Relaxed structures from a DFT study of P on O's site in HfO2 (P21/c)

They can include metastable forms and reference structures, such as a clean host or a free molecule. Learned potentials proposed many of the starting structures, and made any amorphous part.

A periodic cell (Hf48O95P, net moment 1 μB), relaxed in HSE06:
144
Lattice="-4.2489 10.3633 -5.2169 4.2489 10.3633 5.2169 11.0918 -5.1816 -5.2374" pbc="T T T"
Hf 7.542 5.196 -8.866
O 6.023 6.441 -7.925
O 6.573 3.762 -7.706
O 6.604 9.061 -7.732
O 8.448 0.812 -7.017
O 3.315 6.012 -7
O 8.466 11.212 -7.03
O 8.298 5.757 -6.82
Hf 5.082 10.131 -6.755
Hf 5.045 4.963 -6.711
Hf 7.353 7.533 -6.398
Hf 7.302 2.337 -6.297
Hf 2.182 7.558 -6.306
O 9.078 3.339 -6.09
O 9.051 8.648 -6.071
O 9.058 -1.757 -6.041
O 3.892 3.435 -6.007
O -1.201 8.639 -6.022
O 3.902 8.629 -6.036
O 10.867 -3.985 -5.359
O 10.837 6.438 -5.364
O 10.845 11.598 -5.351
O 5.729 1.24 -5.333
O 10.864 1.248 -5.346
O 5.724 6.435 -5.332
O 0.615 6.452 -5.325
O 5.715 11.612 -5.346
O 0.642 11.66 -5.325
O 6.216 3.912 -5.116
O 1.099 9.129 -5.112
O 6.222 9.096 -5.135
O 8.036 1.723 -4.406
O 2.923 6.916 -4.405
O 8.033 6.95 -4.43
O 2.918 12.121 -4.412
O 8.008 12.06 -4.444
Hf 9.77 2.794 -4.158
Hf 4.669 7.974 -4.157
Hf 9.76 7.992 -4.162
Hf 9.699 13.103 -4.156
Hf 9.793 -2.404 -4.136
Hf 4.65 2.802 -4.128
Hf -0.476 8.002 -4.132
Hf 4.658 13.173 -4.142
Hf -0.199 13.259 -4.121
Hf 6.875 0.196 -3.702
Hf 12.031 0.242 -3.724
Hf 1.758 5.408 -3.692
Hf 6.885 5.41 -3.738
Hf 11.976 5.399 -3.724
Hf 1.784 10.573 -3.691
Hf 6.851 10.551 -3.713
Hf 11.983 10.558 -3.716
Hf 6.873 15.755 -3.707
P -2.462 12.572 -3.614
O 8.609 4.332 -3.47
O -1.671 9.555 -3.453
O 8.581 -0.893 -3.44
O 3.478 4.324 -3.413
O 3.499 9.504 -3.432
O 8.593 9.502 -3.436
O 8.574 14.649 -3.424
O 3.506 14.708 -3.433
O 5.302 1.328 -2.722
O 10.424 1.342 -2.744
O 0.184 6.519 -2.721
O 5.307 6.51 -2.728
O 10.418 6.519 -2.747
O 0.246 11.713 -2.717
O 5.301 11.691 -2.733
O 10.409 11.661 -2.743
O 5.304 16.887 -2.734
O 5.786 -1.333 -2.502
O 0.687 3.846 -2.491
O 5.793 3.843 -2.528
O 10.902 3.851 -2.527
O 0.648 9.032 -2.517
O 5.795 9.019 -2.512
O 10.902 9.016 -2.519
O 0.755 14.238 -2.498
O 5.788 14.196 -2.502
O 7.61 0.855 -1.818
O 2.486 6.037 -1.779
O 7.616 6.049 -1.826
O 12.714 6.038 -1.825
O 2.517 11.219 -1.796
O 7.607 11.226 -1.816
O 2.525 16.426 -1.793
O 2.483 0.861 -1.724
Hf 9.339 4.979 -1.554
Hf 4.223 -0.202 -1.515
Hf -0.898 4.968 -1.519
Hf 4.227 4.979 -1.535
Hf -0.936 10.141 -1.518
Hf 4.231 10.148 -1.53
Hf 9.33 10.143 -1.545
Hf 4.235 15.331 -1.526
Hf -0.882 15.356 -1.547
Hf 1.334 2.409 -1.102
Hf 6.476 2.385 -1.129
Hf 11.52 2.37 -1.119
Hf 1.318 7.576 -1.094
Hf 6.445 7.559 -1.104
Hf 11.563 7.554 -1.099
Hf 1.342 12.733 -1.075
Hf 6.435 12.727 -1.086
Hf 1.328 17.925 -1.079
O 3.112 3.409 -0.798
O 8.196 3.442 -0.848
O 13.247 3.436 -0.84
O 3.056 8.636 -0.83
O 8.161 8.646 -0.814
O 3.065 13.815 -0.816
O 9.987 6.439 -0.13
O 4.869 6.476 -0.115
O 4.871 11.621 -0.111
O 5.476 4.023 0.048
O 0.256 3.947 0.1
O 10.472 3.924 0.094
O 0.227 9.123 0.095
O 5.363 9.125 0.11
O 10.476 9.1 0.095
O 0.26 14.28 0.103
O 5.358 14.299 0.115
O 0.184 19.396 0.107
O 7.196 6.936 0.791
O 12.299 6.893 0.793
O 2.021 7.006 0.826
O 2.063 12.095 0.807
O 7.168 12.087 0.831
O 2.049 17.284 0.83
Hf 3.79 8.003 1.076
Hf 8.915 8.003 1.078
Hf 3.794 13.169 1.08
Hf 6.05 5.459 1.523
Hf 6 10.577 1.539
O 2.821 4.588 1.679
O 2.626 9.528 1.781
O 7.729 9.509 1.818
O 2.63 14.683 1.798
O 4.486 6.571 2.512
O 4.445 11.713 2.499
O 4.923 9.052 2.73
Hf 3.334 10.135 3.686

A periodic cell (Hf48O95P, charge +1), relaxed in HSE06:
144
Lattice="-4.2489 10.3633 -5.2169 4.2489 10.3633 5.2169 11.0918 -5.1816 -5.2374" pbc="T T T"
Hf 7.559 5.193 -8.944
O 6.067 6.448 -7.906
O 6.622 3.817 -7.712
O 6.546 9.128 -7.706
O 8.57 6.095 -7.178
O 8.476 0.866 -7.039
O 3.334 6.035 -7.013
O 8.471 11.237 -7.048
Hf 5.047 4.972 -6.717
Hf 5.039 10.171 -6.742
Hf 7.298 2.358 -6.303
Hf 2.183 7.565 -6.313
Hf 7.258 7.656 -6.329
O 9.007 3.504 -6.062
O 9.073 -1.74 -6.018
O 3.886 3.456 -5.997
O -1.199 8.63 -6.037
O 3.897 8.644 -6.017
O 8.992 8.729 -5.994
O 10.948 -3.98 -5.351
O 10.853 6.419 -5.378
O 10.843 11.592 -5.354
O 10.854 1.239 -5.349
O 5.734 1.254 -5.339
O 0.623 6.449 -5.337
O 5.719 6.445 -5.32
O 5.716 11.62 -5.338
O 0.641 11.658 -5.325
O 6.213 3.926 -5.115
O 1.101 9.126 -5.117
O 6.209 9.102 -5.11
O 8.077 6.856 -4.514
O 8.021 12.044 -4.455
O 8.055 1.719 -4.442
O 2.923 6.904 -4.401
O 2.933 12.109 -4.424
Hf 9.763 2.817 -4.152
Hf -0.472 7.983 -4.156
Hf 9.76 7.99 -4.162
Hf 9.697 13.103 -4.161
Hf 9.796 -2.384 -4.105
Hf 4.644 2.801 -4.128
Hf 4.65 7.966 -4.13
Hf -0.205 13.229 -4.095
Hf 4.664 13.179 -4.138
Hf 6.866 0.21 -3.716
Hf 12.019 0.242 -3.715
Hf 1.758 5.402 -3.698
Hf 6.874 5.405 -3.717
Hf 11.98 5.402 -3.721
Hf 1.812 10.571 -3.711
Hf 6.856 10.561 -3.693
Hf 11.979 10.562 -3.721
Hf 6.882 15.761 -3.71
O -1.655 9.523 -3.47
O 8.556 -0.894 -3.434
O 3.453 4.286 -3.37
O 8.583 4.305 -3.424
O 3.506 9.498 -3.422
O 8.568 9.457 -3.397
O 8.585 14.644 -3.414
O 3.5 14.695 -3.426
P -2.405 12.517 -3.182
O 5.291 1.332 -2.726
O 10.409 1.375 -2.74
O 0.193 6.511 -2.727
O 5.29 6.493 -2.71
O 10.428 6.524 -2.747
O 0.289 11.686 -2.726
O 5.306 11.69 -2.725
O 10.413 11.683 -2.741
O 5.312 16.885 -2.738
O 5.786 -1.327 -2.506
O 0.672 3.842 -2.494
O 5.78 3.845 -2.515
O 10.903 3.871 -2.529
O 0.675 9.013 -2.517
O 5.794 9.012 -2.501
O 10.909 9.03 -2.514
O 0.74 14.225 -2.495
O 5.796 14.201 -2.503
O 7.598 0.888 -1.842
O 2.481 6.005 -1.768
O 7.632 6.084 -1.843
O 12.739 6.06 -1.836
O 2.528 11.212 -1.794
O 7.621 11.243 -1.821
O 2.526 16.419 -1.804
O 2.468 0.86 -1.709
Hf 4.219 -0.199 -1.517
Hf -0.908 4.977 -1.52
Hf 4.21 4.953 -1.509
Hf 9.34 4.984 -1.545
Hf -0.815 10.099 -1.543
Hf 4.237 10.146 -1.518
Hf 9.33 10.137 -1.537
Hf 4.241 15.332 -1.533
Hf -0.893 15.355 -1.545
Hf 1.287 2.419 -1.143
Hf 6.467 2.398 -1.124
Hf 11.516 2.377 -1.123
Hf 1.341 7.547 -1.086
Hf 6.442 7.56 -1.093
Hf 11.574 7.561 -1.096
Hf 1.357 12.729 -1.075
Hf 6.437 12.731 -1.082
Hf 1.332 17.91 -1.094
O 8.182 3.465 -0.826
O 13.237 3.451 -0.834
O 3.064 8.621 -0.831
O 8.15 8.662 -0.79
O 3.066 13.819 -0.814
O 3.055 3.362 -0.709
O 10.004 6.449 -0.128
O 4.869 6.463 -0.11
O 4.874 11.621 -0.108
O 0.302 3.889 0.141
O 10.476 3.929 0.095
O 5.453 4.006 0.062
O 0.244 9.099 0.091
O 5.361 9.12 0.117
O 10.477 9.105 0.093
O 0.25 14.265 0.103
O 5.358 14.299 0.116
O 0.18 19.385 0.08
O 7.2 6.924 0.792
O 12.333 6.879 0.783
O 2.029 6.986 0.82
O 2.069 12.091 0.803
O 7.171 12.08 0.827
O 2.057 17.266 0.804
Hf 3.793 7.993 1.077
Hf 8.914 8.006 1.081
Hf 3.786 13.172 1.071
Hf 6.051 5.45 1.523
Hf 6.003 10.572 1.538
O 2.776 4.535 1.684
O 2.622 9.518 1.785
O 7.726 9.51 1.822
O 2.619 14.68 1.806
O 4.478 6.553 2.506
O 4.441 11.715 2.492
O 4.92 9.044 2.722
Hf 3.334 10.127 3.672

A periodic cell (Hf48O95P, charge +2, net moment 1 μB), relaxed in HSE06:
144
Lattice="-4.2489 10.3633 -5.2169 4.2489 10.3633 5.2169 11.0918 -5.1816 -5.2374" pbc="T T T"
Hf 7.673 5.308 -8.869
O 6.133 6.514 -7.945
O 6.641 3.851 -7.738
O 6.477 9.117 -7.683
O 8.526 11.175 -7.15
O 8.465 0.845 -7.023
O 8.416 5.91 -6.95
O 3.356 6.056 -7.046
Hf 5.058 4.971 -6.74
Hf 5.013 10.149 -6.706
Hf 7.295 2.374 -6.313
Hf 2.176 7.548 -6.316
Hf 7.272 7.569 -6.32
O 9.05 3.415 -6.075
O 9.044 -1.744 -6.04
O 3.885 3.478 -6.012
O -1.196 8.65 -6.025
O 3.871 8.65 -6.003
O 9.017 8.728 -6.043
O 5.728 1.256 -5.356
O 10.845 6.447 -5.372
O 0.673 11.618 -5.376
O 10.959 -3.924 -5.321
O 10.82 1.265 -5.344
O 0.61 6.445 -5.333
O 5.711 6.429 -5.334
O 5.74 11.615 -5.341
O 10.868 11.621 -5.328
O 6.218 3.924 -5.133
O 1.107 9.11 -5.118
O 6.196 9.089 -5.092
O 8.069 12.029 -4.486
O 8.028 1.744 -4.427
O 2.935 6.875 -4.438
O 8.044 6.93 -4.442
O 2.922 12.096 -4.43
O -2.126 12.202 -4.297
Hf 9.734 2.845 -4.162
Hf 9.768 7.986 -4.15
Hf -0.122 13.118 -4.229
Hf 9.715 -2.372 -4.126
Hf 4.646 2.805 -4.148
Hf -0.451 7.991 -4.131
Hf 4.653 7.963 -4.133
Hf 4.66 13.162 -4.139
Hf 9.732 13.159 -4.142
Hf 6.851 0.218 -3.738
Hf 11.822 0.292 -3.725
Hf 1.757 5.399 -3.704
Hf 6.875 5.411 -3.724
Hf 11.991 5.387 -3.713
Hf 1.815 10.532 -3.693
Hf 6.864 10.561 -3.704
Hf 12.001 10.579 -3.691
Hf 6.86 15.75 -3.709
O -1.617 9.556 -3.456
O 8.535 -0.872 -3.444
O 3.444 4.266 -3.371
O 8.597 4.347 -3.449
O 3.492 9.466 -3.393
O 8.591 9.484 -3.426
O 3.481 14.679 -3.424
O 8.574 14.653 -3.418
P -2.334 13.349 -3.084
O 5.295 1.338 -2.747
O 10.394 1.381 -2.737
O 0.189 6.503 -2.716
O 5.307 6.511 -2.726
O 10.432 6.522 -2.746
O 0.26 11.684 -2.74
O 5.3 11.688 -2.729
O 10.425 11.706 -2.739
O 5.296 16.876 -2.734
O 0.611 14.263 -2.565
O 5.783 -1.336 -2.52
O 0.679 3.843 -2.484
O 5.791 3.856 -2.534
O 10.907 3.86 -2.516
O 0.676 9.009 -2.509
O 5.793 9.025 -2.487
O 10.907 9.028 -2.528
O 5.781 14.205 -2.507
O 7.594 0.875 -1.851
O 2.519 0.92 -1.758
O 2.519 6.075 -1.839
O 7.62 6.057 -1.823
O 12.748 6.054 -1.83
O 2.521 11.22 -1.802
O 7.626 11.254 -1.84
O 2.492 16.42 -1.803
Hf 4.233 -0.222 -1.551
Hf 9.331 10.149 -1.55
Hf -0.912 4.965 -1.529
Hf 4.23 4.994 -1.546
Hf 9.347 4.98 -1.544
Hf -0.893 10.138 -1.522
Hf 4.233 10.137 -1.504
Hf 4.224 15.329 -1.529
Hf -0.805 15.41 -1.438
Hf 6.503 2.395 -1.163
Hf 1.325 2.421 -1.121
Hf 11.559 2.371 -1.11
Hf 1.328 7.544 -1.093
Hf 6.454 7.564 -1.096
Hf 11.557 7.555 -1.112
Hf 1.342 12.721 -1.088
Hf 6.437 12.732 -1.094
Hf 1.354 17.95 -1.073
O 8.205 3.445 -0.842
O 13.279 3.439 -0.832
O 3.029 8.637 -0.781
O 8.155 8.661 -0.806
O 3.031 13.829 -0.816
O 3.052 3.549 -0.65
O 4.883 6.446 -0.109
O 9.989 6.435 -0.129
O 4.871 11.619 -0.11
O 0.242 3.929 0.142
O 10.491 3.905 0.093
O 5.48 3.967 0.057
O 0.245 9.104 0.111
O 5.344 9.108 0.128
O 10.472 9.102 0.077
O 0.259 14.297 0.099
O 5.339 14.289 0.107
O 0.221 19.452 0.132
O 2.098 6.777 0.775
O 7.197 6.929 0.797
O 12.299 6.878 0.773
O 2.07 12.075 0.782
O 7.179 12.07 0.793
O 2.064 17.292 0.825
Hf 3.777 7.978 1.083
Hf 8.917 8 1.07
Hf 3.786 13.163 1.071
Hf 6.054 5.446 1.514
Hf 6.006 10.581 1.527
O 2.607 9.47 1.819
O 7.717 9.498 1.813
O 2.623 14.675 1.806
O 4.421 6.505 2.503
O 4.446 11.705 2.503
O 4.925 9.032 2.735
Hf 3.361 10.15 3.701

A periodic cell (Hf48O95P, charge +4, net moment 1 μB), relaxed in HSE06:
144
Lattice="-4.2489 10.3633 -5.2169 4.2489 10.3633 5.2169 11.0918 -5.1816 -5.2374" pbc="T T T"
Hf 7.791 5.452 -8.8
O 6.171 6.551 -7.923
O 6.644 3.868 -7.792
O 6.656 9.058 -7.713
O 8.563 11.311 -7.062
O 8.455 0.792 -6.968
O 3.342 6.061 -7.011
O 8.51 6.092 -7.023
Hf 5.072 5.007 -6.72
Hf 5.082 10.155 -6.745
Hf 7.315 2.377 -6.308
Hf 2.192 7.572 -6.304
Hf 7.286 7.602 -6.294
O 9.064 -1.809 -6.064
O 9.031 3.451 -6.065
O 3.932 3.452 -6.049
O -1.096 8.614 -6.013
O 3.909 8.639 -6.045
O 9.019 8.694 -6.045
O 10.834 6.434 -5.355
O 5.765 11.629 -5.368
O 10.95 -4.254 -5.325
O 10.85 1.214 -5.334
O 5.744 1.253 -5.324
O 0.598 6.443 -5.317
O 5.731 6.45 -5.327
O 0.639 11.631 -5.327
O 10.891 11.645 -5.229
O 6.238 3.94 -5.142
O 1.143 9.135 -5.104
O 6.204 9.104 -5.112
O 8.045 1.753 -4.417
O 2.9 6.922 -4.413
O 8.033 6.92 -4.426
O -2.186 12.104 -4.396
O 2.95 12.106 -4.429
O 7.989 12.067 -4.411
Hf 4.675 2.814 -4.16
Hf 9.769 2.806 -4.15
Hf 9.731 7.982 -4.165
Hf 4.686 13.155 -4.162
Hf 9.729 -2.376 -4.12
Hf -0.343 8.014 -4.108
Hf 4.63 7.971 -4.14
Hf -0.467 13.142 -4.148
Hf 9.556 13.15 -3.974
Hf 11.926 5.401 -3.756
Hf 6.892 0.236 -3.716
Hf 11.975 0.193 -3.707
Hf 1.758 5.377 -3.7
Hf 6.873 5.398 -3.696
Hf 6.833 10.532 -3.69
Hf 1.799 10.609 -3.694
Hf 6.831 15.767 -3.683
Hf 11.942 10.404 -3.56
O 3.484 4.31 -3.45
O 3.525 14.688 -3.464
O 8.605 -0.87 -3.445
O 8.615 4.337 -3.434
O -1.649 9.469 -3.446
O 3.504 9.519 -3.428
O 8.588 9.493 -3.401
O 8.529 14.7 -3.364
O 5.298 1.324 -2.734
O 10.452 1.346 -2.723
O 0.167 6.516 -2.717
O 5.305 6.513 -2.738
O 10.399 6.523 -2.734
O 0.194 11.691 -2.723
O 5.305 11.687 -2.732
O 10.404 11.683 -2.688
O 5.28 16.905 -2.714
O 5.76 -1.308 -2.546
O 0.673 3.84 -2.492
O 5.801 3.841 -2.53
O 10.926 3.847 -2.516
O 0.683 9.025 -2.521
O 5.79 9.012 -2.496
O 10.883 9.003 -2.495
O 0.69 14.2 -2.528
O 5.799 14.204 -2.518
O 12.687 6.032 -1.857
O 2.517 0.871 -1.839
O 7.613 0.859 -1.829
O 2.488 6.025 -1.823
O 7.602 6.055 -1.756
O 2.494 11.221 -1.792
O 7.61 11.237 -1.821
O 2.513 16.315 -1.775
Hf 4.209 4.952 -1.563
Hf -0.871 15.333 -1.58
Hf 4.28 -0.137 -1.511
Hf -0.871 4.939 -1.492
Hf 9.333 4.967 -1.546
Hf -0.864 10.138 -1.522
Hf 4.213 10.147 -1.535
Hf 9.293 10.158 -1.512
Hf 4.239 15.301 -1.523
Hf 1.336 2.347 -1.074
Hf 6.471 2.386 -1.113
Hf 11.567 2.384 -1.121
Hf 1.317 7.525 -1.104
Hf 11.554 7.538 -1.093
Hf 6.404 7.567 -1.097
Hf 1.332 12.731 -1.08
Hf 6.447 12.75 -1.105
O 3.045 8.605 -0.857
O 3.031 3.439 -0.818
O 8.188 3.445 -0.836
O 3.054 13.797 -0.823
O 13.485 3.461 -0.681
O 8.129 8.656 -0.738
O 4.912 6.397 -0.16
O 9.956 6.452 -0.105
O 4.868 11.639 -0.12
P 0.904 17.982 -0.012
O 0.229 3.848 0.136
O 5.344 3.875 0.061
O 10.511 3.938 0.081
O 0.233 9.096 0.083
O 5.339 9.113 0.105
O 10.496 9.111 0.083
O 0.228 14.308 0.105
O 5.362 14.28 0.101
O 2.063 6.859 0.761
O 12.285 6.882 0.785
O 2.048 12.097 0.814
O 7.225 12.054 0.768
O 7.09 6.996 1.019
Hf 3.722 7.963 1.018
Hf 9.007 7.989 1.037
O 1.958 17.341 0.953
Hf 3.777 13.182 1.066
Hf 5.991 5.233 1.462
Hf 5.959 10.674 1.47
O 2.635 4.319 1.815
O 2.535 9.451 1.761
O 2.626 14.705 1.799
O 7.576 9.32 1.927
O 4.564 6.557 2.392
O 4.421 11.727 2.483
O 4.873 9.14 2.641
Hf 6.393 7.828 2.883
Hf 3.267 10.187 3.569

A periodic cell (Hf48O95P, charge +5), relaxed in HSE06:
144
Lattice="-4.2489 10.3633 -5.2169 4.2489 10.3633 5.2169 11.0918 -5.1816 -5.2374" pbc="T T T"
Hf 7.65 5.29 -8.811
P 8.584 8.63 -8.151
O 6.075 6.49 -7.886
O 7.007 8.808 -7.871
O 6.624 3.835 -7.736
O 8.492 11.171 -7.13
O 8.439 0.835 -7.021
O 3.322 6.024 -7.017
O 8.341 5.888 -6.89
Hf 4.993 4.908 -6.74
O 9.056 8.468 -6.658
Hf 5.014 10.168 -6.7
Hf 7.28 2.364 -6.296
Hf 2.172 7.554 -6.311
Hf 7.121 7.338 -6.154
O 9.068 -1.768 -6.062
O 9.029 3.428 -6.07
O 3.874 3.424 -6.004
O 3.922 8.612 -6.017
O -1.179 8.659 -6.028
O 10.817 1.35 -5.396
O 10.795 6.464 -5.353
O 0.647 11.637 -5.361
O 11.056 -3.883 -5.275
O 5.739 1.213 -5.336
O 0.601 6.459 -5.333
O 5.733 11.594 -5.331
O 10.887 11.664 -5.325
O 5.644 6.34 -5.243
O 6.248 9.049 -5.193
O 6.205 3.883 -5.112
O 1.118 9.133 -5.129
O 8.064 12.033 -4.487
O 8.046 1.716 -4.405
O 2.912 6.906 -4.4
O 8.042 6.929 -4.408
O 2.895 12.115 -4.417
Hf -0.147 13.096 -4.251
Hf 9.736 -2.442 -4.222
Hf 9.721 2.862 -4.169
Hf 4.638 2.773 -4.134
Hf 9.825 7.916 -4.053
Hf -0.451 8.009 -4.14
Hf 4.613 7.973 -4.102
Hf 4.647 13.157 -4.124
Hf 9.724 13.162 -4.148
Hf 11.862 0.45 -3.856
O -2.265 12.522 -3.763
Hf 6.897 0.179 -3.729
Hf 1.747 5.393 -3.716
Hf 12.013 5.367 -3.704
Hf 1.799 10.547 -3.683
Hf 6.88 10.548 -3.716
Hf 11.984 10.595 -3.698
Hf 6.831 15.74 -3.693
Hf 6.839 5.341 -3.639
O 8.625 9.476 -3.534
O -1.613 9.647 -3.48
O 8.766 -0.872 -3.386
O 3.435 4.251 -3.353
O 8.589 4.346 -3.43
O 3.491 9.502 -3.412
O 8.548 14.637 -3.41
O 3.467 14.688 -3.434
O 5.361 1.32 -2.743
O 10.402 1.328 -2.74
O 0.189 6.519 -2.736
O 5.282 6.507 -2.685
O 10.439 6.502 -2.709
O 0.228 11.705 -2.73
O 5.301 11.686 -2.731
O 10.409 11.698 -2.739
O 5.28 16.883 -2.727
O 0.495 14.278 -2.611
O 5.818 -1.339 -2.527
O 5.776 3.847 -2.511
O 10.9 3.842 -2.524
O 0.653 3.852 -2.532
O 0.651 9.037 -2.521
O 5.798 9.02 -2.53
O 10.91 9.004 -2.523
O 5.76 14.203 -2.508
O 7.619 11.221 -1.857
O 7.607 0.806 -1.783
O 2.482 6.047 -1.81
O 7.608 6.029 -1.788
O 12.756 6.04 -1.813
O 2.495 11.231 -1.79
O 2.451 16.413 -1.797
O 2.525 0.956 -1.717
Hf 4.241 -0.214 -1.563
Hf -0.919 5.002 -1.562
Hf 9.335 10.154 -1.56
Hf 4.202 5.001 -1.532
Hf 9.345 4.963 -1.517
Hf -0.913 10.159 -1.509
Hf 4.238 10.171 -1.523
Hf 4.206 15.34 -1.526
Hf -0.792 15.551 -1.482
Hf 1.292 2.48 -1.171
Hf 6.51 2.39 -1.146
Hf 11.546 2.386 -1.093
Hf 11.559 7.541 -1.097
Hf 1.34 7.603 -1.145
Hf 6.456 7.572 -1.095
Hf 1.303 12.731 -1.091
Hf 6.415 12.718 -1.098
Hf 1.376 17.987 -1.063
O 8.211 3.412 -0.85
O 13.28 3.433 -0.846
O 8.193 8.635 -0.838
O 3.059 8.653 -0.816
O 2.974 13.851 -0.822
O 3.006 3.509 -0.593
O 4.876 6.446 -0.094
O 9.993 6.425 -0.111
O 4.848 11.632 -0.105
O 5.449 3.947 0.056
O 10.478 3.897 0.098
O 0.261 4.02 0.08
O 0.245 9.133 0.096
O 5.374 9.135 0.104
O 10.521 9.086 0.096
O 0.081 14.311 0.067
O 5.316 14.292 0.086
O 0.206 19.486 0.134
O 2.112 6.888 0.76
O 12.314 6.865 0.781
O 7.182 6.953 0.808
O 2.011 12.108 0.787
O 7.171 12.061 0.794
O 2.052 17.332 0.848
Hf 3.755 13.17 1.049
Hf 3.826 8.027 1.056
Hf 8.919 8 1.07
Hf 6.054 5.451 1.506
Hf 6.008 10.593 1.538
O 2.638 9.499 1.81
O 7.732 9.516 1.815
O 2.596 14.695 1.787
O 4.403 6.54 2.506
O 4.437 11.72 2.51
O 4.943 9.048 2.728
Hf 3.373 10.148 3.698

A periodic cell (Hf48O95P, charge +6, net moment 1 μB), relaxed in HSE06:
144
Lattice="-4.2489 10.3633 -5.2169 4.2489 10.3633 5.2169 11.0918 -5.1816 -5.2374" pbc="T T T"
Hf 7.381 5.472 -8.655
O 6.634 3.856 -7.754
O 5.996 6.601 -7.814
O 6.647 9.054 -7.724
O 8.533 6.217 -7.248
O 8.483 0.909 -7.067
O 8.512 11.252 -7.053
O 3.303 5.975 -6.983
Hf 5.081 10.165 -6.74
Hf 4.978 4.941 -6.65
Hf 7.306 2.391 -6.308
Hf 2.235 7.535 -6.318
Hf 7.257 7.625 -6.235
O 9.004 3.566 -6.143
O 9.032 -1.713 -6.034
O 3.867 3.414 -5.977
O 3.928 8.616 -6.043
O 8.979 8.673 -5.979
O -1.323 8.782 -5.987
O 10.86 6.442 -5.357
O 5.761 11.621 -5.353
O 5.748 1.261 -5.335
O 10.841 1.262 -5.349
O 0.606 6.44 -5.338
O 5.721 6.417 -5.281
P -2.146 9.933 -5.263
O 0.659 11.621 -5.338
O 10.842 11.637 -5.345
O 10.94 -3.841 -5.199
O 1.075 9.069 -5.168
O 6.199 3.908 -5.12
O 6.203 9.093 -5.101
O 8.083 1.752 -4.475
O 8.079 6.842 -4.472
O 2.912 6.884 -4.407
O 2.94 12.092 -4.407
O 8 12.076 -4.406
Hf 9.794 2.826 -4.164
Hf 9.697 -2.323 -4.133
Hf 4.645 2.768 -4.133
Hf -0.357 7.803 -4.122
Hf 4.64 7.951 -4.121
Hf 9.756 7.998 -4.129
Hf 9.626 13.068 -4.095
Hf -0.269 13.235 -4.096
Hf 4.688 13.153 -4.139
Hf 6.925 0.239 -3.771
O -1.576 9.657 -3.804
Hf 11.978 0.213 -3.686
Hf 1.804 5.35 -3.696
Hf 6.88 5.368 -3.693
Hf 11.982 5.406 -3.724
Hf 6.835 10.534 -3.668
Hf 1.777 10.571 -3.714
Hf 11.982 10.57 -3.712
Hf 6.87 15.751 -3.718
O 8.621 -0.794 -3.449
O 3.462 4.249 -3.364
O 8.613 4.296 -3.425
O 3.441 9.463 -3.427
O 8.563 9.468 -3.392
O 3.509 14.67 -3.424
O 8.62 14.689 -3.397
O 0.164 11.706 -2.756
O 5.32 1.307 -2.734
O 10.437 1.368 -2.731
O 0.226 6.47 -2.715
O 5.279 6.464 -2.698
O 10.449 6.52 -2.735
O 5.279 11.665 -2.719
O 10.414 11.699 -2.723
O 5.313 16.878 -2.732
O 5.877 -1.355 -2.548
O 0.63 3.843 -2.517
O 5.785 3.815 -2.5
O 10.954 3.863 -2.521
O 0.549 9.008 -2.534
O 5.76 8.997 -2.516
O 10.906 9.045 -2.522
O 0.723 14.218 -2.513
O 5.808 14.17 -2.511
O 7.6 0.859 -1.83
O 2.483 5.976 -1.772
O 7.636 6.058 -1.83
O 12.777 6.087 -1.837
O 2.447 11.195 -1.815
O 7.602 11.231 -1.8
O 2.558 16.442 -1.836
Hf 4.51 -0.193 -1.614
Hf 4.184 10.131 -1.55
Hf 4.272 15.301 -1.556
Hf -0.948 5.003 -1.527
Hf 4.228 4.96 -1.53
Hf 9.357 4.977 -1.547
Hf 9.325 10.148 -1.527
Hf -0.838 10.221 -1.492
Hf -0.929 15.273 -1.527
Hf 1.243 17.741 -1.187
O 2.421 0.654 -1.142
Hf 6.521 2.398 -1.096
Hf 11.556 2.387 -1.123
Hf 1.197 2.553 -1.107
Hf 1.327 7.533 -1.077
Hf 6.453 7.541 -1.11
Hf 11.541 7.577 -1.107
Hf 6.408 12.698 -1.074
Hf 1.36 12.753 -1.075
O 8.197 3.467 -0.804
O 13.437 3.454 -0.761
O 3.028 8.611 -0.812
O 8.133 8.679 -0.767
O 3.065 13.824 -0.808
O 3.001 3.291 -0.702
O 4.887 6.428 -0.114
O 9.986 6.453 -0.126
O 4.848 11.587 -0.108
O 0.635 19.637 -0.023
O 0.26 3.93 0.104
O 5.373 3.94 0.1
O 10.517 3.926 0.085
O 0.247 9.126 0.087
O 5.34 9.09 0.069
O 10.482 9.113 0.081
O 0.232 14.291 0.095
O 5.363 14.279 0.107
O 2.068 6.872 0.801
O 7.191 6.93 0.795
O 12.289 6.912 0.803
O 2.086 12.084 0.799
O 2.081 17.3 0.765
O 7.153 12.027 0.904
Hf 3.778 7.934 1.049
Hf 8.918 7.981 1.057
Hf 3.782 13.171 1.059
Hf 5.971 10.463 1.425
Hf 6.077 5.409 1.492
O 2.568 4.146 1.834
O 2.638 9.503 1.799
O 2.612 14.691 1.792
O 7.725 9.516 1.927
O 4.43 6.436 2.474
O 4.598 11.662 2.548
O 4.941 8.955 2.68
Hf 3.325 10.176 3.598
